Relaxed structures from a DFT study of an adlayer of HCOO on W(110)

They can include metastable forms and reference structures, such as a clean host or a free molecule. Learned potentials proposed many of the starting structures, and made any amorphous part.

A slab (C12H12O24W64), relaxed in rev-vdW-DF2 with the first 32 atoms held:
112
Lattice="10.9878 0 0 -3.6626 10.3594 0 0 0 25" pbc="T T F"
W 0 0 6
W 2.747 0 6
W 5.494 0 6
W 8.241 0 6
W -0.916 2.59 6
W 1.831 2.59 6
W 4.578 2.59 6
W 7.325 2.59 6
W -1.831 5.18 6
W 0.916 5.18 6
W 3.663 5.18 6
W 6.41 5.18 6
W -2.747 7.769 6
W 0 7.769 6
W 2.747 7.769 6
W 5.494 7.769 6
W 0.916 1.295 8.243
W 3.663 1.295 8.243
W 6.41 1.295 8.243
W 9.156 1.295 8.243
W 0 3.885 8.243
W 2.747 3.885 8.243
W 5.494 3.885 8.243
W 8.241 3.885 8.243
W -0.916 6.475 8.243
W 1.831 6.475 8.243
W 4.578 6.475 8.243
W 7.325 6.475 8.243
W -1.831 9.064 8.243
W 0.916 9.064 8.243
W 3.663 9.064 8.243
W 6.41 9.064 8.243
W 1.853 2.585 10.45
W 0.917 5.184 10.448
W 5.497 0.008 10.489
W 8.228 0.009 10.506
W 10.981 0.005 10.505
W 4.598 2.586 10.498
W 7.326 2.585 10.492
W 10.065 2.588 10.451
W 3.667 5.189 10.485
W 6.397 5.181 10.5
W 9.143 5.19 10.472
W 0.007 7.762 10.453
W 2.747 7.772 10.486
W 5.48 7.77 10.481
W 8.232 7.783 10.487
W -0.915 10.353 10.488
W 0.98 1.373 12.648
W 2.739 3.824 12.62
W 0.039 3.872 12.608
W 0.866 9.026 12.632
W 5.507 3.905 12.737
W 8.329 3.969 12.675
W -0.968 6.431 12.665
W 1.766 6.439 12.734
W 4.543 6.478 12.718
W 7.304 6.538 12.737
W -1.753 9.004 12.713
W 3.647 9.049 12.716
W 6.296 9.045 12.709
W 3.682 1.282 12.764
W 6.41 1.308 12.763
W 9.173 1.414 12.765
O -3.205 9.994 13.939
O 6.295 2.766 14.346
O 4.845 5.119 14.354
O 4.027 7.761 14.419
O 3.114 10.314 14.351
O 0.279 3.808 14.648
O 9.249 1.367 14.707
O 2.491 3.815 14.688
O 8.667 4.204 14.707
O -1.061 6.069 14.727
O 1.712 6.352 14.672
O 7.159 6.5 14.71
O 0.845 8.903 14.714
O 3.81 1.342 14.754
O -1.362 8.724 14.826
O 1.149 1.386 14.937
O 5.863 8.921 14.878
C 0.697 0.252 15.099
C 1.369 3.808 15.286
C -1.589 5.064 15.303
C 4.941 8.178 15.27
C -0.223 8.703 15.375
C 6.646 3.043 15.644
C 4.487 4.901 15.645
C 2.78 10.172 15.659
H 4.57 3.839 15.911
H 6.701 4.121 15.858
H 5.561 0.37 15.961
C 3.496 1.417 16.039
C 1.705 6.664 15.977
C 7.439 6.815 15.97
C 9.353 1.434 16.062
H 7.933 7.796 16.091
H -3.177 10.12 16.052
H 2.367 7.502 16.235
H 4.933 7.724 16.263
H 3.342 2.45 16.4
H 1.336 3.77 16.381
H -1.445 4.95 16.385
O 4.155 5.754 16.429
H -0.151 8.456 16.44
O 3.422 9.468 16.415
H 8.861 0.573 16.546
O 6.856 2.181 16.462
O 9.94 2.302 16.659
O 3.415 0.464 16.793
O 1.022 6.075 16.79
O 7.184 6.076 16.902

A slab (C13H13O26W64), relaxed in rev-vdW-DF2 with the first 32 atoms held:
116
Lattice="10.9878 0 0 -3.6626 10.3594 0 0 0 25" pbc="T T F"
W 0 0 6
W 2.747 0 6
W 5.494 0 6
W 8.241 0 6
W -0.916 2.59 6
W 1.831 2.59 6
W 4.578 2.59 6
W 7.325 2.59 6
W -1.831 5.18 6
W 0.916 5.18 6
W 3.663 5.18 6
W 6.41 5.18 6
W -2.747 7.769 6
W 0 7.769 6
W 2.747 7.769 6
W 5.494 7.769 6
W 0.916 1.295 8.243
W 3.663 1.295 8.243
W 6.41 1.295 8.243
W 9.156 1.295 8.243
W 0 3.885 8.243
W 2.747 3.885 8.243
W 5.494 3.885 8.243
W 8.241 3.885 8.243
W -0.916 6.475 8.243
W 1.831 6.475 8.243
W 4.578 6.475 8.243
W 7.325 6.475 8.243
W -1.831 9.064 8.243
W 0.916 9.064 8.243
W 3.663 9.064 8.243
W 6.41 9.064 8.243
W 1.861 2.6 10.408
W 10.05 2.58 10.447
W 5.511 0.012 10.511
W 8.229 0.028 10.522
W 4.588 2.593 10.506
W 7.333 2.586 10.48
W 0.926 5.19 10.469
W 3.652 5.201 10.521
W 6.395 5.177 10.466
W 9.139 5.192 10.456
W 0 7.761 10.462
W 2.745 7.778 10.546
W 5.471 7.768 10.484
W 8.226 7.779 10.498
W -0.901 10.343 10.468
W 7.313 10.357 10.498
W 1.001 1.307 12.501
W -0.011 3.87 12.551
W 8.275 3.977 12.641
W 0.823 9.009 12.597
W 2.686 3.714 12.739
W 5.477 3.877 12.656
W -0.97 6.398 12.667
W 4.613 6.501 12.716
W 7.28 6.498 12.731
W 6.267 9.069 12.679
W 3.66 1.241 12.766
W 6.422 1.359 12.761
W 1.662 6.362 12.839
W -1.829 9.007 12.793
W 3.689 9.202 12.805
W 9.217 1.409 12.924
O 3.271 7.523 14.05
O 4.084 4.665 14.074
O 7.642 9.249 14.208
O -0.06 1.172 14.271
O 2.811 10.348 14.33
C 0.824 0.148 14.421
O 6.202 2.893 14.37
O 5.194 9.231 14.534
O 0.022 3.672 14.584
O 0.921 8.73 14.639
O 2.162 3.235 14.736
O 8.52 4.249 14.672
O -1.096 6.022 14.711
O 7.373 6.718 14.657
O 3.82 1.122 14.771
O 8.557 1.626 14.83
O 1.481 5.936 14.768
O -1.266 8.605 14.864
O 5.005 6.675 15.025
C 3.962 7.274 15.208
H 1.449 0.248 15.318
C 1.013 3.33 15.28
C -1.684 5.048 15.281
C -0.116 8.613 15.355
C 3.964 4.255 15.498
H 6.41 4.604 15.52
H 4.276 3.219 15.562
C 6.421 3.504 15.582
C 6.328 0.085 15.689
C 5.653 9.443 15.807
H 6.481 10.159 15.868
H 6.249 1.134 15.997
C 7.487 6.975 15.967
C 3.609 1.173 16.083
C 8.875 1.765 16.128
C 1.311 6.187 16.068
H 3.541 7.622 16.148
H 7.773 8.017 16.18
H 0.884 3.063 16.332
H -1.55 4.916 16.361
O 3.645 4.975 16.381
H 1.683 7.18 16.385
H -0.004 8.519 16.446
O 2.632 9.503 16.441
O 9.746 2.451 16.611
O 6.513 2.903 16.627
O 2.615 0.771 16.661
H 4.448 1.618 16.656
H 8.212 1.157 16.772
O 7.331 6.131 16.822
O 5.204 8.915 16.792
O 0.811 5.414 16.855

A slab (C13H13O26W64), relaxed in rev-vdW-DF2 with the first 32 atoms held:
116
Lattice="10.9878 0 0 -3.6626 10.3594 0 0 0 25" pbc="T T F"
W 0 0 6
W 2.747 0 6
W 5.494 0 6
W 8.241 0 6
W -0.916 2.59 6
W 1.831 2.59 6
W 4.578 2.59 6
W 7.325 2.59 6
W -1.831 5.18 6
W 0.916 5.18 6
W 3.663 5.18 6
W 6.41 5.18 6
W -2.747 7.769 6
W 0 7.769 6
W 2.747 7.769 6
W 5.494 7.769 6
W 0.916 1.295 8.243
W 3.663 1.295 8.243
W 6.41 1.295 8.243
W 9.156 1.295 8.243
W 0 3.885 8.243
W 2.747 3.885 8.243
W 5.494 3.885 8.243
W 8.241 3.885 8.243
W -0.916 6.475 8.243
W 1.831 6.475 8.243
W 4.578 6.475 8.243
W 7.325 6.475 8.243
W -1.831 9.064 8.243
W 0.916 9.064 8.243
W 3.663 9.064 8.243
W 6.41 9.064 8.243
W 1.874 2.615 10.408
W 5.516 0.013 10.513
W 8.227 0.025 10.531
W 10.981 0.001 10.498
W 4.598 2.588 10.514
W 7.334 2.582 10.487
W 10.058 2.584 10.454
W 0.922 5.194 10.48
W 3.652 5.202 10.517
W 6.401 5.169 10.459
W 9.139 5.188 10.458
W -0.004 7.757 10.469
W 2.736 7.781 10.544
W 5.463 7.772 10.47
W 8.224 7.774 10.492
W -0.895 10.34 10.465
W 1.051 1.309 12.479
W -0.016 3.877 12.57
W 8.276 3.969 12.639
W 0.829 9.013 12.586
W 2.701 3.758 12.748
W 5.473 3.868 12.664
W -0.997 6.4 12.669
W 4.562 6.432 12.656
W 7.239 6.481 12.723
W 6.278 9.028 12.656
W 3.676 1.242 12.78
W 6.445 1.324 12.816
W -1.839 9.001 12.789
W 3.684 9.194 12.842
W 9.205 1.395 12.904
W 1.664 6.361 12.866
O 3.331 7.434 13.995
O 4.174 4.783 14.114
O -0.048 1.149 14.17
O 7.632 9.232 14.2
C 0.808 0.13 14.412
O 6.233 2.886 14.37
O 5.181 9.187 14.446
O 2.805 10.356 14.42
O -0.004 3.621 14.627
O 0.935 8.659 14.612
O 2.164 3.26 14.717
O 8.492 4.281 14.69
O -1.147 6.069 14.731
O 7.04 6.603 14.686
O 3.812 1.131 14.77
O 1.479 5.957 14.837
O -1.256 8.644 14.845
O 8.661 1.659 14.856
H 1.398 0.252 15.329
C 1.022 3.276 15.282
C -1.744 5.103 15.299
C -0.105 8.611 15.334
H 4.311 3.165 15.4
C 3.575 7.48 15.417
C 4.012 4.201 15.512
H 6.347 4.618 15.493
C 6.426 3.522 15.582
C 6.31 0.202 15.813
C 5.485 9.413 15.761
O 4.519 6.925 15.866
C 7.382 6.91 15.949
H 2.836 8.124 15.906
C 9.241 1.962 16.036
H 7.927 7.866 16.035
H 6.555 9.335 15.968
C 3.59 1.203 16.089
H 6.72 1.175 16.093
C 1.201 6.055 16.128
H 0.93 2.885 16.299
H -1.634 5.004 16.387
H 0.001 8.547 16.425
O 3.658 4.777 16.472
O 2.028 9.836 16.541
O 10.166 1.375 16.557
H 8.725 2.788 16.551
O 6.567 2.955 16.636
H 1.405 7.05 16.569
O 4.66 9.626 16.608
O 2.607 0.769 16.655
H 4.401 1.701 16.653
O 0.781 5.158 16.834
O 7.151 6.179 16.886

A slab (C13H13O26W64), relaxed in rev-vdW-DF2 with the first 32 atoms held:
116
Lattice="10.9878 0 0 -3.6626 10.3594 0 0 0 25" pbc="T T F"
W 0 0 6
W 2.747 0 6
W 5.494 0 6
W 8.241 0 6
W -0.916 2.59 6
W 1.831 2.59 6
W 4.578 2.59 6
W 7.325 2.59 6
W -1.831 5.18 6
W 0.916 5.18 6
W 3.663 5.18 6
W 6.41 5.18 6
W -2.747 7.769 6
W 0 7.769 6
W 2.747 7.769 6
W 5.494 7.769 6
W 0.916 1.295 8.243
W 3.663 1.295 8.243
W 6.41 1.295 8.243
W 9.156 1.295 8.243
W 0 3.885 8.243
W 2.747 3.885 8.243
W 5.494 3.885 8.243
W 8.241 3.885 8.243
W -0.916 6.475 8.243
W 1.831 6.475 8.243
W 4.578 6.475 8.243
W 7.325 6.475 8.243
W -1.831 9.064 8.243
W 0.916 9.064 8.243
W 3.663 9.064 8.243
W 6.41 9.064 8.243
W 1.869 2.609 10.408
W 0.921 5.187 10.444
W 5.504 0.005 10.502
W 4.603 2.586 10.486
W 7.332 2.574 10.524
W 10.034 2.594 10.458
W 3.663 5.206 10.476
W 6.396 5.178 10.504
W 9.14 5.178 10.466
W 0.006 7.764 10.457
W 2.758 7.773 10.502
W 5.469 7.772 10.505
W 8.239 7.756 10.456
W -0.911 10.345 10.495
W 7.306 10.351 10.483
W 8.219 0.011 10.572
W 0.874 1.359 12.503
W 2.733 3.843 12.578
W 0.033 3.861 12.603
W -0.938 6.415 12.623
W 0.915 8.998 12.6
W 6.421 9.113 12.637
W 5.492 3.924 12.666
W 8.325 3.992 12.734
W 1.771 6.443 12.75
W 7.299 6.548 12.749
W 6.367 1.299 12.791
W 3.733 1.363 12.798
W 4.547 6.474 12.788
W -1.88 8.893 12.785
W 3.595 9.053 12.881
W 9.264 1.459 12.963
O 2.167 0.389 13.852
O 6.652 2.985 14.177
O -3.285 9.533 14.229
O 5.229 9.911 14.161
C 0.861 0.469 14.426
O 4.773 5.047 14.353
O 4.094 7.644 14.428
O 2.827 10.346 14.424
O 2.531 3.665 14.635
O 0.632 9.133 14.602
O 0.328 3.663 14.659
O 8.743 4.316 14.741
O -0.875 6.061 14.683
O 1.707 6.35 14.701
O 7.21 6.606 14.703
O 4.249 1.631 14.794
O 9.402 1.881 14.883
O -1.419 8.387 14.859
C 1.433 3.564 15.268
C -1.459 5.139 15.31
C -0.333 8.766 15.343
H 0.807 0.856 15.449
C 6.75 3.485 15.505
H 6.71 4.577 15.522
C 4.371 4.691 15.6
C 5.501 9.931 15.584
C 6.213 0.062 15.781
H 4.617 3.648 15.813
C 4.207 7.606 15.821
H 6.507 9.563 15.787
C 3.795 1.459 16.034
C 1.369 6.463 15.986
C 7.51 6.933 15.974
H 6.288 1.097 16.113
C 9.71 2.212 16.147
H 7.686 8.005 16.131
H 1.445 3.286 16.325
H 3.244 7.747 16.305
O 2.835 0.807 16.398
H -1.284 5.049 16.388
O 3.862 5.424 16.41
H 1.437 7.499 16.355
O 5.271 7.643 16.376
H -0.193 8.778 16.432
O 4.738 10.355 16.39
O 6.851 2.783 16.468
O 2.238 9.49 16.48
H 8.947 2.834 16.633
O -0.292 1.815 16.738
O 1.05 5.542 16.711
H 4.421 1.994 16.783
O 7.631 6.093 16.841

A slab (C13H13O26W64), relaxed in rev-vdW-DF2 with the first 32 atoms held:
116
Lattice="10.9878 0 0 -3.6626 10.3594 0 0 0 25" pbc="T T F"
W 0 0 6
W 2.747 0 6
W 5.494 0 6
W 8.241 0 6
W -0.916 2.59 6
W 1.831 2.59 6
W 4.578 2.59 6
W 7.325 2.59 6
W -1.831 5.18 6
W 0.916 5.18 6
W 3.663 5.18 6
W 6.41 5.18 6
W -2.747 7.769 6
W 0 7.769 6
W 2.747 7.769 6
W 5.494 7.769 6
W 0.916 1.295 8.243
W 3.663 1.295 8.243
W 6.41 1.295 8.243
W 9.156 1.295 8.243
W 0 3.885 8.243
W 2.747 3.885 8.243
W 5.494 3.885 8.243
W 8.241 3.885 8.243
W -0.916 6.475 8.243
W 1.831 6.475 8.243
W 4.578 6.475 8.243
W 7.325 6.475 8.243
W -1.831 9.064 8.243
W 0.916 9.064 8.243
W 3.663 9.064 8.243
W 6.41 9.064 8.243
W 1.869 2.621 10.414
W 10.041 2.604 10.439
W 5.512 0.002 10.506
W 8.233 0.014 10.525
W 4.589 2.586 10.496
W 7.329 2.58 10.489
W 0.926 5.187 10.486
W 3.654 5.213 10.505
W 6.412 5.168 10.471
W 9.139 5.181 10.473
W -0.001 7.746 10.469
W 2.744 7.784 10.543
W 5.479 7.786 10.483
W 8.23 7.762 10.482
W -0.905 10.34 10.497
W 7.323 10.353 10.473
W 0.892 1.362 12.479
W -0.006 3.839 12.605
W 5.477 3.891 12.601
W 0.873 8.979 12.594
W 2.723 3.788 12.728
W 8.261 3.976 12.745
W -0.968 6.381 12.666
W 4.583 6.455 12.65
W 7.262 6.522 12.74
W 6.352 9.097 12.713
W 3.745 1.309 12.792
W 6.409 1.295 12.778
W 9.218 1.397 12.77
W -1.859 8.902 12.797
W 1.696 6.394 12.87
W 3.735 9.184 12.864
O 2.159 0.425 13.863
O 3.394 7.438 14.039
O 4.221 4.807 14.078
O 6.593 3.023 14.177
O -3.285 9.569 14.208
C 0.846 0.508 14.412
O 6.631 0.033 14.451
O 5.262 9.116 14.49
O 0.789 8.892 14.631
O 9.18 1.465 14.742
O 2.3 3.276 14.706
O 0.122 3.547 14.673
O 7.166 6.62 14.711
O 4.298 1.419 14.823
O 8.656 4.218 14.773
O -1.023 6.016 14.75
O 1.521 6.006 14.831
O -1.364 8.43 14.846
C 1.179 3.303 15.312
H 6.474 4.751 15.344
C -0.238 8.649 15.345
H 0.78 0.87 15.441
H 4.511 3.211 15.357
C -1.588 5.072 15.36
C 6.594 3.664 15.46
C 4.129 4.221 15.49
C 3.694 7.469 15.453
C 6.365 0.221 15.806
C 5.567 9.51 15.76
O 4.646 6.899 15.865
H 6.629 9.717 15.898
C 9.367 1.876 16.014
C 7.416 6.993 15.972
H 2.976 8.112 15.978
H 6.678 1.225 16.11
C 3.797 1.264 16.057
C 1.246 6.159 16.121
H 7.543 8.078 16.102
O 2.851 0.583 16.398
H 8.497 2.392 16.437
H 1.139 3.012 16.365
H -1.448 4.982 16.444
H -0.12 8.61 16.435
O 6.643 3.072 16.498
O 3.75 4.775 16.453
H 1.35 7.196 16.488
O 2.158 9.791 16.531
O 10.359 1.639 16.672
O 4.77 9.577 16.66
H 4.373 1.848 16.807
O 0.931 5.264 16.88
O 7.514 6.195 16.88
